Relaxed surfaces of La12MgSi5 (Immm)

Miller indices refer to the conventional cell with roughly a = 10.1 Å, b = 10.3 Å, c = 10.7 Å. A slab's termination, or an adsorbate's site, needn't be the most stable one. Unless it was free, the lattice is the bulk crystal's, which may come from another functional.

A (100) slab with La8 beyond the crystal's formula (32 La, 2 Mg and 10 Si atoms, net moment 14 μB), relaxed in r2SCAN:
44
Lattice="10.3376 0 0 0 10.7764 0 0 0 26.6325" pbc="T T F"
La 0 1.752 7.802
La 0 9.024 7.802
La 3.336 0 8.606
La 7.002 0 8.606
La 1.825 5.388 8.552
La 8.513 5.388 8.552
La 5.169 3.442 8.68
La 5.169 7.334 8.68
Mg 0 0 10.743
Si 5.169 1.211 10.812
La 2.047 2.787 10.774
La 8.29 2.787 10.774
Si 3.943 5.388 10.799
Si 6.394 5.388 10.799
La 2.047 7.99 10.774
La 8.29 7.99 10.774
Si 5.169 9.565 10.812
Si 0 5.388 11.007
La 5.169 3.423 12.868
La 5.169 7.353 12.868
La 3.278 0 13.161
La 7.059 0 13.161
La 1.891 5.388 13.471
La 8.447 5.388 13.471
La 0 1.965 13.764
La 0 8.812 13.764
Si 5.169 0 15.626
Si 1.225 0 15.834
Si 9.112 0 15.834
Si 0 4.177 15.821
Si 0 6.6 15.821
La 3.122 2.602 15.859
La 7.216 2.602 15.859
Mg 5.169 5.388 15.89
La 3.122 8.175 15.859
La 7.216 8.175 15.859
La 0 1.946 17.953
La 1.833 5.388 18.027
La 8.505 5.388 18.027
La 0 8.831 17.953
La 3.344 0 18.08
La 6.994 0 18.08
La 5.169 3.636 18.831
La 5.169 7.14 18.831

A (100) slab with La12 beyond the crystal's formula (60 La, 4 Mg and 20 Si atoms, net moment 16.4 μB), relaxed in r2SCAN:
84
Lattice="10.3376 0 0 0 21.5528 0 0 0 26.6325" pbc="T T F"
La 0 12.534 7.818
La 0 8.949 7.874
La 1.858 16.182 8.542
La 8.48 16.182 8.542
La 3.331 10.746 8.623
La 7.007 10.746 8.623
La 5.169 18.124 8.648
La 3.36 0.037 8.658
La 6.978 0.037 8.658
La 1.881 5.319 8.661
La 8.457 5.319 8.661
La 5.169 14.206 8.666
La 5.169 3.452 8.769
La 5.169 7.31 8.769
Mg 0 0.002 10.637
La 2.093 18.761 10.686
La 8.245 18.761 10.686
Si 5.169 1.199 10.833
La 2.104 2.783 10.833
La 8.233 2.783 10.833
La 2.033 7.96 10.843
La 8.305 7.96 10.843
Mg 0 10.774 10.767
Si 5.169 11.994 10.807
La 2.026 13.593 10.77
La 8.311 13.593 10.77
Si 3.941 16.167 10.77
Si 6.396 16.167 10.77
Si 5.169 20.327 10.771
Si 3.951 5.39 10.92
Si 6.387 5.39 10.92
Si 5.169 9.569 10.852
Si 0 5.255 11.046
Si 0 16.29 10.955
La 5.169 14.221 12.856
La 5.169 18.105 12.854
La 5.169 3.374 12.977
La 5.169 7.409 12.982
La 3.27 21.493 13.101
La 7.068 21.493 13.101
La 3.288 10.812 13.167
La 7.05 10.812 13.167
La 1.899 5.448 13.532
La 8.438 5.448 13.532
La 1.881 16.129 13.465
La 8.457 16.129 13.465
La 0 2.015 13.656
La 0 19.532 13.651
La 0 8.836 13.778
La 0 12.72 13.777
Si 5.169 0.134 15.587
Si 1.218 -0.001 15.713
Si 9.12 -0.001 15.713
Si 5.169 10.651 15.677
La 3.065 2.606 15.799
La 7.273 2.606 15.799
Si 0 4.189 15.8
Si 0 14.947 15.826
Si 0 17.372 15.781
La 3.136 18.981 15.79
La 7.202 18.981 15.79
Si 0 6.614 15.862
La 3.076 8.18 15.946
La 7.262 8.18 15.946
Si 1.228 10.774 15.863
Si 9.11 10.774 15.863
La 3.143 13.348 15.863
La 7.195 13.348 15.863
Mg 5.169 16.167 15.866
Mg 5.169 5.386 15.995
La 0 1.937 17.864
La 0 19.631 17.863
La 3.288 0.069 17.972
La 7.05 0.069 17.972
La 1.809 5.352 17.975
La 8.529 5.352 17.975
La 0 8.817 17.984
La 0 12.735 17.967
La 1.838 16.195 18.009
La 8.499 16.195 18.009
La 3.311 10.759 18.09
La 7.027 10.759 18.09
La 5.169 14.407 18.814
La 5.169 17.992 18.758

A (100) slab with La14 beyond the crystal's formula (62 La, 4 Mg and 20 Si atoms, net moment 14.1 μB), relaxed in r2SCAN:
86
Lattice="10.7764 0 0 0 20.6752 0 0 0 26.6325" pbc="T T F"
La 1.666 20.65 7.812
La 8.967 20.632 7.825
La 5.558 8.387 8.477
La 5.348 1.797 8.565
La 10.72 3.307 8.567
La 10.681 6.962 8.648
La 2.705 10.506 8.571
La 5.64 12.303 8.557
La 10.701 17.319 8.63
La 5.272 18.852 8.622
La 7.294 5.105 8.681
La 3.398 5.16 8.656
La 3.336 15.427 8.736
La 10.586 13.677 8.768
La 7.244 15.585 8.775
Mg 10.746 10.331 10.617
La 2.726 2.036 10.748
La 7.845 8.311 10.739
La 7.932 2.021 10.774
Si 5.344 3.926 10.795
Si 1.166 5.126 10.776
Si 9.526 5.123 10.793
Si 5.343 6.372 10.781
La 2.632 8.127 10.83
Si 4.996 10.319 10.778
La 2.676 18.617 10.832
La 7.895 18.641 10.817
Mg 10.72 20.663 10.768
La 7.819 12.4 10.917
Si 5.29 14.299 10.861
Si 1.111 15.54 10.87
Si 9.463 15.556 10.889
Si 5.277 16.745 10.869
Si 5.273 0.011 11.041
La 2.638 12.497 10.984
La 3.384 5.125 12.87
La 7.321 5.166 12.852
La 3.321 15.546 12.973
La 7.213 15.544 12.961
La 10.752 3.25 13.143
La 10.76 7.014 13.122
La 10.711 13.697 13.201
La 10.717 17.406 13.222
La 5.447 8.438 13.411
La 5.454 12.147 13.432
La 5.413 1.919 13.49
La 5.405 18.83 13.51
La 2.067 10.298 13.66
La 8.951 10.3 13.671
La 2.004 0.044 13.763
La 8.844 0.003 13.781
Si 0.115 5.158 15.592
La 2.75 13.347 15.649
Si 6.702 10.288 15.744
La 8.346 13.444 15.715
Si 6.639 0.046 15.84
Si 0.044 1.242 15.838
La 2.712 7.227 15.8
La 8.27 7.203 15.815
Si 0.111 9.099 15.763
Si 4.277 10.304 15.763
Si 0.098 11.545 15.772
La 2.756 17.717 15.803
Si 4.222 0.043 15.856
La 2.662 3.133 15.885
La 8.233 3.147 15.859
Mg 5.445 5.181 15.865
Si 0.392 15.525 15.854
La 8.319 17.533 15.894
Si 0.045 19.472 15.852
Mg 5.418 15.514 16.015
La 8.921 10.259 17.858
La 2.052 10.417 17.897
La 5.579 12.167 17.865
La 1.99 0.009 17.977
La 8.87 0.064 17.952
La 0.116 6.992 18.011
La 5.463 8.525 18.003
La 5.484 18.882 17.985
La 5.445 1.862 18.066
La 0.04 3.372 18.067
La 10.524 13.541 18.076
La 2.683 15.338 18.061
La 10.607 17.457 18.155
La 3.722 5.194 18.821
La 7.197 5.212 18.807

A (100) slab with La10 beyond the crystal's formula (58 La, 4 Mg and 20 Si atoms, net moment 16.4 μB), relaxed in r2SCAN:
82
Lattice="10.7764 0 0 0 20.6752 0 0 0 26.6325" pbc="T T F"
La 5.189 18.73 8.55
La 8.094 0.023 8.619
La 5.182 1.942 8.589
La 5.221 12.247 8.633
La 0.182 3.332 8.737
La 7.438 5.108 8.75
La 0.114 6.997 8.7
La 5.467 8.43 8.659
La 0.131 13.654 8.665
La 7.374 15.529 8.715
La 0.133 17.323 8.692
La 3.55 5.202 8.787
La 3.499 15.499 8.771
Mg 0.047 20.664 10.641
Mg 0.058 10.345 10.685
La 7.986 12.388 10.654
Si 9.672 5.201 10.834
La 8.077 8.246 10.799
La 2.93 8.291 10.785
Si 1.259 15.456 10.837
Si 9.618 15.46 10.777
Si 5.807 20.65 10.834
La 2.973 2.055 10.912
Si 5.505 3.949 10.88
Si 1.322 5.203 10.861
Si 5.506 6.398 10.889
La 2.895 12.408 10.88
Si 5.443 14.285 10.871
Si 5.456 16.722 10.864
La 8.147 18.478 10.911
La 2.972 18.662 10.857
La 8.172 2.165 10.955
Si 5.51 10.362 10.98
La 3.449 15.526 12.939
La 7.437 15.459 12.939
La 3.562 5.186 12.968
La 7.481 5.191 12.983
La 0.056 7.098 13.123
La 10.745 13.547 13.073
La 0.011 17.321 13.131
La 0.057 3.372 13.188
La 5.332 1.797 13.444
La 5.377 8.523 13.502
La 5.332 18.746 13.51
La 5.419 12.297 13.559
La 8.684 20.653 13.649
La 1.939 10.318 13.694
La 8.728 10.385 13.694
La 1.826 20.658 13.665
La 7.993 3.004 15.678
La 2.416 3.114 15.721
La 8.018 7.366 15.721
Si 10.654 15.482 15.652
Si 10.659 19.446 15.743
Si 10.66 1.22 15.753
Si 10.357 5.194 15.799
La 2.417 7.183 15.775
Si 10.709 9.122 15.769
Si 4.129 10.388 15.796
Si 10.722 11.559 15.762
La 2.493 13.436 15.753
La 2.459 17.553 15.847
La 8.087 17.598 15.834
Si 4.066 20.641 15.771
Si 6.493 20.643 15.799
Si 6.547 10.384 15.856
Mg 5.33 15.499 15.947
Mg 5.341 5.18 15.992
La 8.179 13.456 15.979
La 1.838 20.642 17.845
La 8.727 0.06 17.883
La 5.206 1.836 17.896
La 5.256 8.521 17.94
La 1.89 10.346 17.862
La 8.791 10.315 17.918
La 5.274 18.847 17.933
La 0.207 3.226 18.043
La 8.071 5.146 18.014
La 5.257 12.19 17.967
La 0.167 13.597 17.999
La 10.698 17.414 17.974
La 0.2 7.114 18.083

A (100) slab with La4 beyond the crystal's formula (28 La, 2 Mg and 10 Si atoms, net moment 11.4 μB), relaxed in r2SCAN:
40
Lattice="10.3376 0 0 0 10.7764 0 0 0 26.0401" pbc="T T F"
La 3.268 0 8.372
La 7.07 0 8.372
La 1.828 5.388 8.384
La 8.51 5.388 8.384
La 0 1.929 8.467
La 0 8.847 8.467
Mg 5.169 5.388 10.374
La 3.099 2.55 10.492
La 7.239 2.55 10.492
Si 0 4.174 10.512
Si 0 6.603 10.512
La 3.099 8.227 10.492
La 7.239 8.227 10.492
Si 1.22 0 10.616
Si 9.118 0 10.616
Si 5.169 0 10.733
La 0 2.012 12.664
La 0 8.765 12.664
La 1.921 5.388 12.771
La 8.417 5.388 12.771
La 3.248 0 13.269
La 7.089 0 13.269
La 5.169 3.377 13.376
La 5.169 7.4 13.376
Si 0 5.388 15.307
Si 3.949 5.388 15.424
Si 6.388 5.388 15.424
Si 5.169 1.215 15.528
La 2.07 2.839 15.548
La 8.267 2.839 15.548
La 2.07 7.938 15.548
La 8.267 7.938 15.548
Si 5.169 9.562 15.528
Mg 0 0 15.666
La 5.169 3.459 17.573
La 5.169 7.317 17.573
La 3.341 0 17.656
La 6.996 0 17.656
La 1.901 5.388 17.668
La 8.436 5.388 17.668

A (100) slab with La6 beyond the crystal's formula (54 La, 4 Mg and 20 Si atoms, net moment 19.7 μB), relaxed in r2SCAN:
78
Lattice="10.7764 0 0 0 20.6752 0 0 0 26.0401" pbc="T T F"
La 5.388 12.153 8.295
La 0 13.541 8.344
La 0 17.446 8.338
La 5.388 18.918 8.376
La 1.932 0.055 8.484
La 8.845 0.055 8.484
La 5.388 1.907 8.458
La 0 3.4 8.481
La 5.388 8.463 8.508
La 1.948 10.312 8.479
La 8.828 10.312 8.479
La 2.197 7.144 10.184
La 8.58 7.144 10.184
Mg 5.388 15.539 10.344
Mg 5.388 5.251 10.417
Si 4.174 0.02 10.535
Si 6.602 0.02 10.535
Si 4.177 10.444 10.491
Si 6.6 10.444 10.491
La 2.575 13.447 10.451
La 8.201 13.447 10.451
La 2.546 17.592 10.469
La 8.23 17.592 10.469
Si 0 1.224 10.635
La 2.567 3.077 10.635
La 8.21 3.077 10.635
Si 0 9.172 10.622
Si 0 11.575 10.634
Si 0 19.464 10.603
Si 0 15.519 10.667
Si 0 5.108 10.888
La 2.034 10.287 12.629
La 8.742 10.287 12.629
La 5.388 8.442 12.7
La 5.388 12.359 12.699
La 2.007 20.642 12.688
La 8.77 20.642 12.688
La 5.388 18.76 12.78
La 5.388 1.887 12.853
La 0 13.619 13.187
La 0 3.147 13.341
La 0 7.064 13.34
La 0 17.422 13.26
La 3.354 5.22 13.411
La 7.422 5.22 13.411
La 3.382 15.54 13.352
La 7.395 15.54 13.352
Si 5.388 10.398 15.152
Si 5.388 3.932 15.407
Si 5.388 6.335 15.418
La 2.822 12.429 15.405
La 7.955 12.429 15.405
Si 5.388 14.282 15.405
Si 5.388 16.717 15.437
Si 5.388 20.662 15.373
Si 1.211 5.063 15.549
Si 9.565 5.063 15.549
Si 1.214 15.486 15.505
Si 9.562 15.486 15.505
La 2.813 2.059 15.589
La 7.963 2.059 15.589
Mg 0 10.256 15.623
La 2.842 18.59 15.571
La 7.935 18.59 15.571
Mg 0 20.643 15.696
La 3.191 8.363 15.856
La 7.585 8.363 15.856
La 0 7.043 17.532
La 3.44 5.194 17.561
La 7.336 5.194 17.561
La 5.388 12.106 17.559
La 0 13.6 17.582
La 3.457 15.451 17.556
La 7.32 15.451 17.556
La 5.388 1.966 17.696
La 0 3.354 17.745
La 0 17.263 17.664
La 5.388 18.736 17.702

A (100) slab with La2 beyond the crystal's formula (26 La, 2 Mg and 10 Si atoms, net moment 7.2 μB), relaxed in r2SCAN:
38
Lattice="10.3376 0 0 0 10.7764 0 0 0 26.0401" pbc="T T F"
La 1.886 5.388 8.366
La 3.323 0 8.473
La 0.027 1.93 8.512
La 8.513 5.388 8.514
La 0.027 8.846 8.512
La 7.157 2.169 10.115
La 7.157 8.607 10.115
Mg 5.311 5.388 10.412
Si 0.132 4.181 10.513
Si 0.132 6.596 10.513
Si 9.176 0 10.648
La 3.097 2.596 10.587
La 3.097 8.18 10.587
Si 1.236 0 10.679
Si 5.129 0 10.858
La 10.241 2.056 12.658
La 8.407 5.388 12.687
La 10.241 8.721 12.658
La 1.999 5.388 12.766
La 3.17 0 13.274
La 7.099 0 13.353
La 5.265 3.333 13.382
La 5.265 7.444 13.382
Si 0.04 5.388 15.182
Si 3.933 5.388 15.361
Si 6.33 5.388 15.392
Si 5.037 1.207 15.528
La 2.072 2.792 15.453
La 2.072 7.985 15.453
Si 5.037 9.569 15.528
Mg 10.196 0 15.628
La 8.35 3.219 15.925
La 8.35 7.558 15.925
La 6.993 0 17.526
La 5.142 3.458 17.529
La 5.142 7.318 17.529
La 1.846 5.388 17.567
La 3.283 0 17.674

A (100) slab with La38Si10 beyond the crystal's formula (62 La, 2 Mg and 20 Si atoms, net moment 11.5 μB), relaxed in r2SCAN:
84
Lattice="10.7764 0 0 0 20.6752 0 0 0 26.6325" pbc="T T F"
La 5.05 1.949 8.492
La 5.754 8.406 8.504
La 5.668 12.315 8.511
La 4.942 18.747 8.544
La 7.927 20.657 8.483
La 2.812 10.313 8.61
La 10.754 17.319 8.647
La 0.079 3.326 8.663
La 7.403 5.054 8.71
La 3.477 5.306 8.715
La 10.737 7.053 8.727
La 10.627 13.601 8.737
La 7.275 15.619 8.731
La 3.359 15.376 8.751
La 0.263 20.656 10.12
Mg 0.038 10.337 10.625
Si 5.667 0.019 10.761
La 2.904 2.051 10.841
Si 5.449 3.942 10.797
Si 1.266 5.184 10.826
Si 9.614 5.178 10.842
Si 5.455 6.394 10.795
Si 5.14 10.341 10.767
Si 5.334 14.293 10.835
Si 1.131 15.488 10.833
Si 9.48 15.489 10.841
Si 5.327 16.737 10.835
La 2.787 8.185 10.936
La 7.97 8.271 10.882
La 7.868 12.387 10.862
La 2.781 18.595 10.884
La 8.081 2.143 10.982
La 2.714 12.48 10.96
La 8.024 18.508 10.965
La 3.541 5.139 12.921
La 7.373 5.183 12.899
La 3.361 15.535 12.933
La 7.218 15.496 12.954
La 0.054 3.317 13.161
La 0.067 6.969 13.223
La 10.726 13.67 13.178
La 10.715 17.337 13.163
La 5.321 18.875 13.409
La 5.334 1.851 13.472
La 5.449 8.508 13.469
La 5.439 12.174 13.455
La 1.847 0.03 13.712
La 2.027 10.309 13.7
La 8.947 10.348 13.679
La 8.791 20.661 13.733
La 8.083 3.026 15.65
La 2.607 7.249 15.748
La 8.141 7.336 15.668
La 2.674 13.364 15.673
La 2.601 17.659 15.696
Si 10.716 1.226 15.836
La 2.484 3.118 15.791
Si 0.062 9.107 15.798
Si 4.257 10.356 15.799
Si 6.684 10.355 15.791
Si 0.054 11.551 15.797
La 8.297 13.457 15.771
La 8.195 17.573 15.751
Si 10.71 19.45 15.837
Si 4.122 20.66 15.807
Si 6.551 20.666 15.79
Si 10.498 5.15 15.872
Si 0.249 15.503 15.866
Mg 5.35 15.507 16.008
La 5.125 5.188 16.513
La 8.762 0.115 17.923
La 8.89 10.225 17.902
La 2.03 10.468 17.882
La 5.537 12.243 17.896
La 5.428 18.791 17.905
La 1.911 20.538 17.917
La 5.309 1.842 17.97
La 5.41 8.525 17.986
La 2.576 15.531 18.022
La 0.338 3.219 18.141
La 8.238 5.187 18.149
La 0.446 7.097 18.089
La 10.497 13.529 18.121
La 10.411 17.438 18.128

A (100) slab with La40Si10 beyond the crystal's formula (64 La, 2 Mg and 20 Si atoms, net moment 12.3 μB), relaxed in r2SCAN:
86
Lattice="10.7764 0 0 0 20.6752 0 0 0 26.6325" pbc="T T F"
La 8.935 20.631 7.846
La 1.69 20.664 7.831
La 2.794 10.4 8.414
La 5.657 8.384 8.498
La 5.767 12.275 8.538
La 5.299 1.816 8.574
La 10.685 3.296 8.576
La 10.651 6.957 8.59
La 5.318 18.851 8.58
La 7.228 5.085 8.701
La 3.364 5.189 8.662
La 10.704 13.711 8.671
La 3.413 15.455 8.69
La 7.316 15.599 8.739
La 10.754 17.369 8.656
La 10.435 10.328 10.154
Si 4.988 10.336 10.749
La 2.731 2.041 10.795
La 7.864 2.026 10.8
Si 5.297 3.945 10.818
Si 1.118 5.118 10.773
Si 9.479 5.114 10.788
Si 5.282 6.386 10.807
La 7.821 8.292 10.809
Si 5.357 14.284 10.81
Si 5.361 16.729 10.812
La 2.793 18.622 10.822
Mg 10.71 20.658 10.756
La 2.594 8.161 10.895
La 7.908 12.424 10.899
Si 1.199 15.55 10.851
Si 9.55 15.553 10.869
La 7.891 18.633 10.875
La 2.661 12.53 10.973
Si 5.313 20.673 11.056
La 3.324 5.149 12.873
La 7.278 5.176 12.871
La 3.461 15.537 12.927
La 7.314 15.513 12.903
La 10.684 3.264 13.121
La 10.691 7.032 13.058
La 10.756 13.683 13.199
La 10.744 17.379 13.245
La 5.354 8.465 13.386
La 5.368 12.162 13.434
La 5.296 1.904 13.512
La 5.303 18.811 13.575
La 1.925 10.331 13.729
La 8.849 10.307 13.705
La 8.713 0.021 13.761
La 1.892 20.668 13.762
Si 10.701 5.171 15.577
La 8.046 13.314 15.663
La 2.519 13.421 15.737
La 7.988 17.682 15.731
Si 4.092 0.054 15.845
Si 10.686 1.223 15.815
La 2.477 3.142 15.834
La 8.121 3.127 15.838
La 2.503 7.21 15.758
La 8.18 7.221 15.809
Si 10.749 9.114 15.82
Si 4.162 10.293 15.764
Si 6.587 10.293 15.781
Si 10.744 11.56 15.821
La 2.435 17.551 15.821
Si 10.672 19.457 15.826
Si 6.507 0.049 15.86
Mg 5.322 5.185 15.877
Si 10.377 15.507 15.883
La 5.046 15.527 16.477
La 1.841 0.084 17.933
La 1.927 10.246 17.893
La 8.801 10.386 17.942
La 5.363 8.475 17.975
La 5.322 12.131 17.963
La 5.26 18.883 18.042
La 8.754 20.65 17.972
La 5.301 1.872 18.057
La 10.685 3.351 18.059
La 10.709 6.994 18.053
La 0.373 13.568 18.094
La 0.272 17.459 18.135
La 8.18 15.462 18.217
La 3.548 5.21 18.787
La 7.078 5.183 18.801

A (100) slab (36 La, 3 Mg and 15 Si atoms, net moment 7.7 μB), relaxed in r2SCAN:
54
Lattice="10.3376 0 0 0 10.7764 0 0 0 30.4485" pbc="T T F"
La 3.313 0 8.171
La 7.024 0 8.171
La 5.169 3.366 8.243
La 5.169 7.411 8.243
La 2.021 3.117 9.981
La 8.317 3.117 9.981
La 2.021 7.659 9.981
La 8.317 7.659 9.981
Mg 0 0 10.091
Si 5.169 1.204 10.268
Si 3.978 5.388 10.3
Si 6.359 5.388 10.3
Si 5.169 9.573 10.268
Si 0 5.388 10.603
La 5.169 3.39 12.31
La 5.169 7.386 12.31
La 3.286 0 12.536
La 7.052 0 12.536
La 1.939 5.388 13.024
La 8.399 5.388 13.024
La 0 1.987 13.102
La 0 8.789 13.102
Si 1.204 0 15.224
Si 5.169 0 15.224
Si 9.133 0 15.224
La 3.095 2.434 15.224
La 7.242 2.434 15.224
Si 0 4.189 15.224
Mg 5.169 5.388 15.224
Si 0 6.587 15.224
La 3.095 8.343 15.224
La 7.242 8.343 15.224
La 0 1.987 17.346
La 0 8.789 17.346
La 1.939 5.388 17.425
La 8.399 5.388 17.425
La 3.286 0 17.912
La 7.052 0 17.912
La 5.169 3.39 18.138
La 5.169 7.386 18.138
Si 0 5.388 19.845
Si 3.978 5.388 20.148
Si 6.359 5.388 20.148
Si 5.169 1.204 20.181
Si 5.169 9.573 20.181
Mg 0 0 20.358
La 2.021 3.117 20.467
La 8.317 3.117 20.467
La 2.021 7.659 20.467
La 8.317 7.659 20.467
La 5.169 3.366 22.205
La 5.169 7.411 22.205
La 3.313 0 22.278
La 7.024 0 22.278
